Relaxed structures: P6/mmm LaZn5(0001) on P42/mnm MgSb2O6(101)

4 cells of LaZn5(0001) on 2 of MgSb2O6(101), with [1-100] along [010]; the film is strained by −0.7% and −4.3% in the plane and +2.3% along its normal. The learned potential PET-MAD placed the film on the substrate, for up to three pairs of terminations. DFT then relaxed up to 6 Å on each side of the interface, with the rest of the substrate held and the rest of the film rigid, and the same atoms of each slab alone.

The interface (12 La, 20 Mg, 120 O, 40 Sb and 60 Zn atoms), relaxed in r2SCAN+rVV10:
252
Lattice="9.3006 0 0 0 10.3565 0 0 0 48" pbc="T T F"
O 4.095 0.192 7.044
O 8.745 0.192 7.044
O 1.18 3.692 7.217
O 5.83 3.692 7.217
Mg 0.129 2.051 7.463
Mg 4.78 2.051 7.463
O 3.796 7.852 8.418
O 8.446 7.852 8.418
O 3.298 2.669 8.628
O 7.949 2.669 8.628
Sb 4.558 9.648 8.62
Sb 9.208 9.648 8.62
Sb 2.152 4.391 8.672
Sb 6.802 4.391 8.672
O 1.409 6.168 8.696
O 6.059 6.168 8.696
O 1.102 0.926 8.789
O 5.753 0.926 8.789
O 3.735 5.082 9.683
O 8.385 5.082 9.683
Sb 0.005 6.855 9.902
Sb 4.656 6.855 9.902
O 0.951 8.641 10.006
O 5.601 8.641 10.006
O 3.324 10.294 9.971
O 7.974 10.294 9.971
Sb 2.369 1.656 10.075
Sb 7.019 1.656 10.075
O 1.41 3.399 10.187
O 6.06 3.399 10.187
O 3.73 2.294 11.33
O 8.38 2.294 11.33
O 3.261 7.42 11.254
O 7.911 7.42 11.254
Mg 4.631 4.126 11.4
Mg 9.282 4.126 11.4
Mg 2.32 9.244 11.397
Mg 6.97 9.244 11.397
O 1.411 0.73 11.535
O 6.062 0.73 11.535
O 0.916 5.941 11.453
O 5.566 5.941 11.453
O 3.204 4.743 12.671
O 7.854 4.743 12.671
O 3.759 9.914 12.689
O 8.409 9.914 12.689
Sb 0 1.343 12.779
Sb 4.65 1.343 12.779
Sb 2.325 6.522 12.779
Sb 6.975 6.522 12.779
O 0.921 3.089 12.932
O 5.571 3.089 12.932
O 1.404 8.267 12.932
O 6.055 8.267 12.932
O 3.246 2.005 14.018
O 7.896 2.005 14.018
O 3.729 7.184 14.018
O 8.38 7.184 14.018
Sb 2.325 3.751 14.171
Sb 6.975 3.751 14.171
Sb 0 8.929 14.171
Sb 4.65 8.929 14.171
O 0.888 0.357 14.269
O 5.539 0.357 14.269
O 1.437 5.535 14.269
O 6.087 5.535 14.269
O 3.729 4.35 15.442
O 8.38 4.35 15.442
O 3.246 9.528 15.442
O 7.896 9.528 15.442
Mg 2.325 1.002 15.553
Mg 6.975 1.002 15.553
Mg 0 6.18 15.553
Mg 4.65 6.18 15.553
O 1.404 2.832 15.664
O 6.055 2.832 15.664
O 0.921 8.011 15.664
O 5.571 8.011 15.664
O 3.762 1.647 16.837
O 8.412 1.647 16.837
O 3.213 6.825 16.837
O 7.864 6.825 16.837
Sb 0 3.431 16.934
Sb 4.65 3.431 16.934
Sb 2.325 8.61 16.934
Sb 6.975 8.61 16.934
O 1.404 -0.001 17.087
O 6.055 -0.001 17.087
O 0.921 5.177 17.087
O 5.571 5.177 17.087
O 3.246 4.093 18.173
O 7.896 4.093 18.173
O 3.729 9.271 18.173
O 8.38 9.271 18.173
Sb 0 0.661 18.326
Sb 4.65 0.661 18.326
Sb 2.325 5.839 18.326
Sb 6.975 5.839 18.326
O 0.888 2.445 18.424
O 5.539 2.445 18.424
O 1.437 7.623 18.424
O 6.087 7.623 18.424
O 3.246 1.26 19.597
O 7.896 1.26 19.597
O 3.729 6.438 19.597
O 8.38 6.438 19.597
Mg 2.325 3.09 19.708
Mg 6.975 3.09 19.708
Mg 0 8.268 19.708
Mg 4.65 8.268 19.708
O 1.404 4.92 19.819
O 6.055 4.92 19.819
O 0.921 10.098 19.819
O 5.571 10.098 19.819
O 3.762 3.735 20.992
O 8.412 3.735 20.992
O 3.213 8.914 20.992
O 7.864 8.914 20.992
Sb 2.325 0.341 21.089
Sb 6.975 0.341 21.089
Sb 0 5.519 21.089
Sb 4.65 5.519 21.089
O 1.404 2.087 21.242
O 6.055 2.087 21.242
O 0.921 7.265 21.242
O 5.571 7.265 21.242
O 8.344 1.026 22.331
O 3.273 6.202 22.346
O 3.715 1.004 22.357
O 7.916 6.188 22.368
Sb 4.656 2.748 22.475
Sb 9.295 2.759 22.47
Sb 2.325 7.937 22.476
Sb 6.954 7.925 22.478
O 0.9 4.532 22.564
O 5.545 4.534 22.576
O 1.414 9.706 22.564
O 6.086 9.718 22.589
O 3.246 3.343 23.729
O 7.923 3.362 23.788
O 3.714 8.543 23.773
O 8.329 8.506 23.773
Mg 9.194 10.355 23.829
Mg 4.635 0.013 23.913
O 0.905 1.775 23.917
Mg 2.389 5.192 23.863
Mg 6.996 5.198 23.899
O 1.381 6.975 23.935
O 5.553 1.84 24.004
O 6.038 7.023 23.995
O 7.788 0.697 25.249
Sb 2.263 2.417 25.17
O 1.316 4.167 25.233
Sb 0.01 7.568 25.21
O 0.893 9.351 25.246
O 3.229 0.653 25.328
Sb 6.936 2.48 25.27
O 5.984 4.21 25.327
O 3.738 5.87 25.314
Sb 4.657 7.659 25.286
O 8.323 5.836 25.463
O 5.625 9.403 25.456
O 3.512 3.187 26.474
O 3.32 8.375 26.517
O 8.19 3.189 26.601
O 8.11 8.324 26.586
O 1.354 1.643 26.71
Sb 0.249 4.73 26.745
Sb 4.742 4.82 26.73
O 1.011 6.738 26.677
Sb 2.009 10.018 26.661
O 5.586 6.835 26.804
Sb 6.971 10.025 26.789
O 6.012 1.815 26.948
Mg 7.332 6.851 27.629
Mg 2.474 7.217 27.823
La 3.924 1.568 28.099
O 7.039 5.2 28.705
La 7.439 3.061 28.907
O 3.156 5.92 29.087
O 7.019 8 29.264
O 1.57 8.221 29.258
Zn 5.573 9.415 29.425
Zn 2.524 4.145 29.808
La 5.365 6.285 30.005
La 8.937 9.068 30.048
Zn 1.286 2.028 30.238
Zn 3.21 9.13 30.212
Zn 1.862 6.651 30.506
Zn 4.569 3.037 30.668
Zn 5.687 0.962 31.002
Zn 0.37 4.217 31.456
Zn 2.674 0.352 32.087
Zn 7.204 2.751 32.324
Zn 5.033 9.172 32.339
Zn 0.223 1.468 32.385
Zn 7.419 5.343 32.446
Zn 0.267 6.709 32.425
Zn 7.39 0.099 32.511
Zn 2.635 2.86 32.47
Zn 2.726 5.399 32.497
Zn 7.268 7.888 32.546
Zn 2.692 8.014 32.473
Zn 5.072 4.334 32.615
Zn 1.954 1.438 34.525
La 4.973 1.521 34.483
La 0.304 9.264 34.52
Zn 3.399 9.301 34.535
Zn 8.027 1.518 34.587
Zn 3.395 4.101 34.636
Zn 6.627 4.071 34.624
Zn 1.909 6.685 34.594
La 5.011 6.709 34.612
Zn 6.537 9.292 34.646
La 0.372 4.05 34.657
Zn 8.087 6.619 34.66
Zn 2.68 0.199 36.735
Zn 7.324 0.196 36.735
Zn 0.35 1.488 36.746
Zn 2.674 2.785 36.735
Zn 7.331 2.788 36.735
Zn 5 4.077 36.746
Zn 2.68 5.377 36.735
Zn 7.324 5.375 36.735
Zn 0.35 6.666 36.746
Zn 2.674 7.964 36.735
Zn 7.331 7.966 36.735
Zn 5 9.255 36.746
Zn 1.94 1.49 38.845
Zn 8.059 1.492 38.845
Zn 3.408 4.081 38.845
Zn 6.591 4.079 38.845
Zn 1.94 6.668 38.845
Zn 8.059 6.67 38.845
Zn 3.408 9.26 38.845
Zn 6.591 9.257 38.845
La 5.001 1.491 38.882
La 0.35 4.08 38.882
La 5.001 6.669 38.882
La 0.35 9.258 38.882
Zn 0.351 1.493 41.05
Zn 5.001 4.082 41.05
Zn 0.351 6.671 41.05
Zn 5.001 9.261 41.05
Zn 2.681 0.199 41.086
Zn 7.327 0.196 41.082
Zn 2.676 2.785 41.082
Zn 7.331 2.788 41.086
Zn 2.681 5.377 41.086
Zn 7.327 5.374 41.082
Zn 2.676 7.963 41.082
Zn 7.331 7.966 41.086

The strained slab of P6/mmm LaZn5(0001) alone (12 La and 60 Zn atoms), relaxed in r2SCAN+rVV10:
72
Lattice="9.3006 0 0 0 10.3565 0 0 0 24" pbc="T T F"
Zn 1.525 1.363 6.588
La 4.574 1.362 6.645
Zn 7.623 1.365 6.59
Zn 6.178 3.949 6.59
Zn 2.975 3.952 6.588
La 9.227 3.953 6.646
Zn 1.528 6.543 6.589
La 4.577 6.54 6.646
Zn 7.625 6.541 6.589
Zn 2.973 9.128 6.589
Zn 6.177 9.13 6.589
La 9.225 9.131 6.645
Zn 9.226 1.363 8.747
Zn 4.575 3.952 8.747
Zn 9.226 6.541 8.746
Zn 4.575 9.13 8.746
Zn 2.25 0.068 8.768
Zn 6.9 0.068 8.768
Zn 2.25 2.657 8.768
Zn 6.9 2.657 8.77
Zn 2.25 5.246 8.768
Zn 6.901 5.247 8.768
Zn 2.251 7.835 8.77
Zn 6.901 7.836 8.768
Zn 1.516 1.363 10.914
La 4.575 1.362 10.857
Zn 7.634 1.362 10.914
Zn 2.983 3.951 10.914
Zn 6.166 3.952 10.914
La 9.225 3.952 10.857
Zn 1.516 6.541 10.914
La 4.575 6.541 10.857
Zn 7.634 6.541 10.914
Zn 2.983 9.13 10.914
Zn 6.166 9.13 10.914
La 9.225 9.13 10.858
Zn 2.254 0.07 13.04
Zn 6.898 0.068 13.041
Zn 2.248 2.657 13.041
Zn 6.904 2.659 13.04
Zn 2.254 5.249 13.04
Zn 6.898 5.246 13.041
Zn 2.248 7.835 13.041
Zn 6.904 7.838 13.04
Zn 9.224 1.359 13.051
Zn 4.574 3.949 13.051
Zn 9.224 6.538 13.051
Zn 4.574 9.127 13.051
Zn 7.632 1.364 15.15
Zn 2.982 3.953 15.15
Zn 7.632 6.542 15.15
Zn 2.982 9.131 15.15
Zn 1.514 1.362 15.15
La 4.574 1.363 15.187
Zn 6.164 3.951 15.15
La 9.225 3.952 15.187
Zn 1.514 6.54 15.15
La 4.574 6.541 15.187
Zn 6.164 9.129 15.15
La 9.225 9.13 15.187
Zn 2.254 0.07 17.391
Zn 6.9 0.068 17.387
Zn 9.225 1.365 17.355
Zn 2.25 2.657 17.387
Zn 6.905 2.659 17.391
Zn 4.575 3.954 17.355
Zn 2.254 5.249 17.391
Zn 6.9 5.246 17.387
Zn 9.225 6.543 17.355
Zn 2.25 7.835 17.387
Zn 6.905 7.838 17.391
Zn 4.575 9.132 17.355

The interface (12 La, 20 Mg, 120 O, 40 Sb and 60 Zn atoms), relaxed in r2SCAN+rVV10:
252
Lattice="9.3006 0 0 0 10.3565 0 0 0 46.08" pbc="T T F"
O 4.095 0.192 6.516
O 8.745 0.192 6.516
O 1.18 3.692 6.69
O 5.83 3.692 6.69
Mg 0.129 2.051 6.935
Mg 4.78 2.051 6.935
O 3.796 7.852 7.89
O 8.446 7.852 7.89
O 3.298 2.669 8.101
O 7.949 2.669 8.101
Sb 2.152 4.391 8.145
Sb 6.802 4.391 8.145
Sb 4.558 9.648 8.093
Sb 9.208 9.648 8.093
O 1.409 6.168 8.168
O 6.059 6.168 8.168
O 1.102 0.926 8.261
O 5.753 0.926 8.261
O 3.735 5.082 9.155
O 8.385 5.082 9.155
Sb 0.005 6.855 9.374
Sb 4.656 6.855 9.374
O 3.324 10.294 9.443
O 7.974 10.294 9.443
Sb 2.369 1.656 9.547
Sb 7.019 1.656 9.547
O 0.951 8.641 9.478
O 5.601 8.641 9.478
O 1.41 3.399 9.659
O 6.06 3.399 9.659
O 3.261 7.42 10.726
O 7.911 7.42 10.726
O 3.73 2.294 10.802
O 8.38 2.294 10.802
Mg 4.631 4.126 10.872
Mg 9.282 4.126 10.872
O 0.916 5.941 10.925
O 5.566 5.941 10.925
Mg 2.32 9.244 10.869
Mg 6.97 9.244 10.869
O 1.411 0.73 11.007
O 6.062 0.73 11.007
O 3.204 4.743 12.143
O 7.854 4.743 12.143
O 3.759 9.914 12.162
O 8.409 9.914 12.162
Sb 0 1.343 12.251
Sb 4.65 1.343 12.251
Sb 2.325 6.522 12.251
Sb 6.975 6.522 12.251
O 0.921 3.089 12.405
O 5.571 3.089 12.405
O 1.404 8.267 12.405
O 6.055 8.267 12.405
O 3.246 2.005 13.49
O 7.896 2.005 13.49
O 3.729 7.184 13.49
O 8.38 7.184 13.49
Sb 2.325 3.751 13.644
Sb 6.975 3.751 13.644
Sb 0 8.929 13.644
Sb 4.65 8.929 13.644
O 0.888 0.357 13.741
O 5.539 0.357 13.741
O 1.437 5.535 13.741
O 6.087 5.535 13.741
O 3.729 4.35 14.914
O 8.38 4.35 14.914
O 3.246 9.528 14.914
O 7.896 9.528 14.914
Mg 2.325 1.002 15.025
Mg 6.975 1.002 15.025
Mg 0 6.18 15.025
Mg 4.65 6.18 15.025
O 1.404 2.832 15.136
O 6.055 2.832 15.136
O 0.921 8.011 15.136
O 5.571 8.011 15.136
O 3.762 1.647 16.309
O 8.412 1.647 16.309
O 3.213 6.825 16.309
O 7.864 6.825 16.309
Sb 0 3.431 16.406
Sb 4.65 3.431 16.406
Sb 2.325 8.61 16.406
Sb 6.975 8.61 16.406
O 1.404 -0.001 16.56
O 6.055 -0.001 16.56
O 0.921 5.177 16.56
O 5.571 5.177 16.56
O 3.246 4.093 17.645
O 7.896 4.093 17.645
O 3.729 9.271 17.645
O 8.38 9.271 17.645
Sb 0 0.661 17.799
Sb 4.65 0.661 17.799
Sb 2.325 5.839 17.799
Sb 6.975 5.839 17.799
O 0.888 2.445 17.896
O 5.539 2.445 17.896
O 1.437 7.623 17.896
O 6.087 7.623 17.896
O 3.246 1.26 19.069
O 7.896 1.26 19.069
O 3.729 6.438 19.069
O 8.38 6.438 19.069
Mg 2.325 3.09 19.18
Mg 6.975 3.09 19.18
Mg 0 8.268 19.18
Mg 4.65 8.268 19.18
O 1.404 4.92 19.291
O 6.055 4.92 19.291
O 0.921 10.098 19.291
O 5.571 10.098 19.291
O 3.762 3.735 20.464
O 8.412 3.735 20.464
O 3.213 8.914 20.464
O 7.864 8.914 20.464
Sb 2.325 0.341 20.561
Sb 6.975 0.341 20.561
Sb 0 5.519 20.561
Sb 4.65 5.519 20.561
O 1.404 2.087 20.715
O 6.055 2.087 20.715
O 0.921 7.265 20.715
O 5.571 7.265 20.715
O 3.704 0.993 21.831
O 8.378 1.009 21.761
O 3.278 6.198 21.826
O 7.909 6.177 21.832
Sb 4.65 2.74 21.932
Sb 0.005 2.751 21.929
O 0.921 4.526 22.01
O 5.548 4.526 22.036
Sb 2.333 7.927 21.973
Sb 6.966 7.917 21.968
O 1.432 9.69 22.049
O 6.087 9.702 22.061
O 3.291 3.348 23.227
O 7.951 3.36 23.233
O 0.967 1.74 23.318
Mg 2.395 5.183 23.349
O 3.708 8.52 23.322
O 8.357 8.467 23.274
Mg 9.248 10.32 23.299
O 5.532 1.809 23.416
Mg 6.996 5.181 23.38
Mg 4.671 10.331 23.407
O 1.403 6.966 23.45
O 6.043 7.006 23.483
O 7.763 0.687 24.462
Sb 2.257 2.415 24.609
Sb 6.934 2.426 24.641
O 1.284 4.114 24.634
Sb 0.017 7.528 24.747
O 6.006 4.134 24.779
O 3.775 5.799 24.811
Sb 4.682 7.608 24.823
O 0.889 9.31 24.844
O 3.302 0.686 24.863
O 8.41 5.741 24.865
O 5.643 9.358 24.997
O 1.21 1.504 25.972
O 8.183 2.992 26.127
O 3.353 3.165 26.09
O 7.972 8.139 26.061
O 3.353 8.273 26.121
Sb 0.242 4.705 26.224
Sb 2.152 9.972 26.229
Sb 7.147 9.981 26.193
O 5.987 1.649 26.265
Sb 4.729 4.794 26.283
O 0.959 6.71 26.284
O 5.596 6.674 26.304
Zn 4.18 1.504 26.918
Zn 9.042 1.353 27.15
Mg 7.209 6.824 27.341
Mg 2.405 7.206 27.53
O 3.237 5.435 27.769
O 6.122 9.356 27.828
O 7.892 5.065 27.941
Zn 2.232 3.755 28.104
La 6.816 3.074 28.208
O 1.557 8.446 28.922
Zn 4.676 10.042 28.922
Zn 0.122 10.098 29.145
Zn 3.27 1.659 29.209
Zn 0.628 2.192 29.299
Zn 4.428 5.065 29.406
Zn 7.154 8.67 29.359
Zn 9.265 4.758 29.465
Zn 9.274 7.433 29.516
Zn 4.922 7.542 29.712
La 2.398 8.987 31.073
Zn 5.628 3.341 31.231
Zn 4.516 1.063 31.31
Zn 8.27 3.189 31.276
Zn 0.299 0.989 31.438
Zn 0.956 6.136 31.361
Zn 3.677 6.224 31.45
La 7.035 6.152 31.365
Zn 5.783 9.219 31.442
La 2.344 3.43 31.49
Zn 8.395 9.136 31.457
Zn 2.382 0.973 33.424
Zn 0.016 4.839 33.386
Zn 4.692 4.855 33.401
Zn 0.072 7.466 33.378
Zn 4.71 7.49 33.377
Zn 0.069 2.291 33.518
Zn 4.643 2.309 33.501
Zn 7.007 3.614 33.487
Zn 2.354 6.143 33.536
Zn 0.185 9.998 33.538
Zn 4.613 10.045 33.478
Zn 7.042 8.622 33.565
Zn 0.8 0.978 35.608
Zn 3.956 0.975 35.606
La 7.029 0.978 35.603
La 2.379 3.567 35.603
Zn 5.451 3.567 35.608
Zn 8.607 3.564 35.606
Zn 0.8 6.156 35.608
Zn 3.956 6.153 35.606
La 7.029 6.156 35.603
La 2.379 8.745 35.603
Zn 5.451 8.745 35.608
Zn 8.607 8.742 35.606
Zn 0.051 2.274 37.746
Zn 4.699 2.275 37.744
Zn 0.049 4.864 37.744
Zn 4.701 4.863 37.746
Zn 0.051 7.453 37.746
Zn 4.699 7.454 37.744
Zn 0.049 10.043 37.744
Zn 4.701 10.042 37.746
Zn 2.379 0.976 37.764
Zn 7.029 3.565 37.764
Zn 2.379 6.154 37.764
Zn 7.029 8.743 37.764
Zn 0.783 0.978 39.883
Zn 3.982 0.981 39.889
La 7.032 0.979 39.907
La 2.382 3.568 39.907
Zn 5.433 3.567 39.883
Zn 8.632 3.57 39.889
Zn 0.783 6.157 39.883
Zn 3.982 6.159 39.889
La 7.032 6.157 39.907
La 2.382 8.746 39.907
Zn 5.433 8.746 39.883
Zn 8.632 8.748 39.889

The strained slab of P6/mmm LaZn5(0001) alone (12 La and 60 Zn atoms), relaxed in r2SCAN+rVV10:
72
Lattice="9.3006 0 0 0 10.3565 0 0 0 24" pbc="T T F"
Zn 2.917 0.362 6.637
Zn 0.592 1.656 6.574
Zn 5.242 1.657 6.574
Zn 7.567 2.951 6.637
Zn 0.592 4.246 6.574
Zn 5.242 4.245 6.574
Zn 2.917 5.54 6.637
Zn 0.592 6.834 6.574
Zn 5.242 6.835 6.574
Zn 7.567 8.129 6.637
Zn 0.592 9.424 6.574
Zn 5.242 9.423 6.574
La 7.568 0.362 8.697
La 2.918 2.951 8.697
La 7.568 5.54 8.697
La 2.918 8.129 8.697
Zn 1.333 0.361 8.842
Zn 4.502 0.362 8.842
Zn 5.984 2.95 8.842
Zn 9.152 2.951 8.842
Zn 1.333 5.54 8.842
Zn 4.502 5.54 8.842
Zn 5.984 8.129 8.842
Zn 9.152 8.129 8.842
Zn 2.918 0.362 10.937
Zn 7.568 2.951 10.937
Zn 2.918 5.54 10.937
Zn 7.568 8.129 10.937
Zn 0.593 1.656 10.952
Zn 5.243 1.656 10.953
Zn 0.593 4.245 10.953
Zn 5.244 4.245 10.952
Zn 0.593 6.834 10.952
Zn 5.243 6.834 10.953
Zn 0.593 9.423 10.953
Zn 5.244 9.423 10.952
Zn 1.34 0.362 13.087
Zn 4.496 0.359 13.086
La 7.569 0.362 13.082
Zn 9.146 2.948 13.086
La 2.919 2.951 13.082
Zn 5.991 2.951 13.087
Zn 1.34 5.54 13.087
Zn 4.496 5.537 13.086
La 7.569 5.54 13.082
La 2.919 8.129 13.082
Zn 5.991 8.129 13.087
Zn 9.146 8.126 13.086
Zn 2.919 0.36 15.244
Zn 0.591 1.658 15.225
Zn 5.239 1.659 15.223
Zn 7.57 2.949 15.244
Zn 0.589 4.248 15.223
Zn 5.241 4.247 15.225
Zn 2.919 5.538 15.244
Zn 0.591 6.837 15.225
Zn 5.239 6.838 15.223
Zn 7.57 8.127 15.244
Zn 0.589 9.427 15.223
Zn 5.241 9.426 15.225
Zn 1.323 0.362 17.363
Zn 4.522 0.365 17.368
La 7.572 0.363 17.386
La 2.922 2.952 17.386
Zn 5.973 2.951 17.363
Zn 9.172 2.954 17.368
Zn 1.323 5.541 17.363
Zn 4.522 5.543 17.368
La 7.572 5.541 17.386
La 2.922 8.13 17.386
Zn 5.973 8.13 17.363
Zn 9.172 8.132 17.368
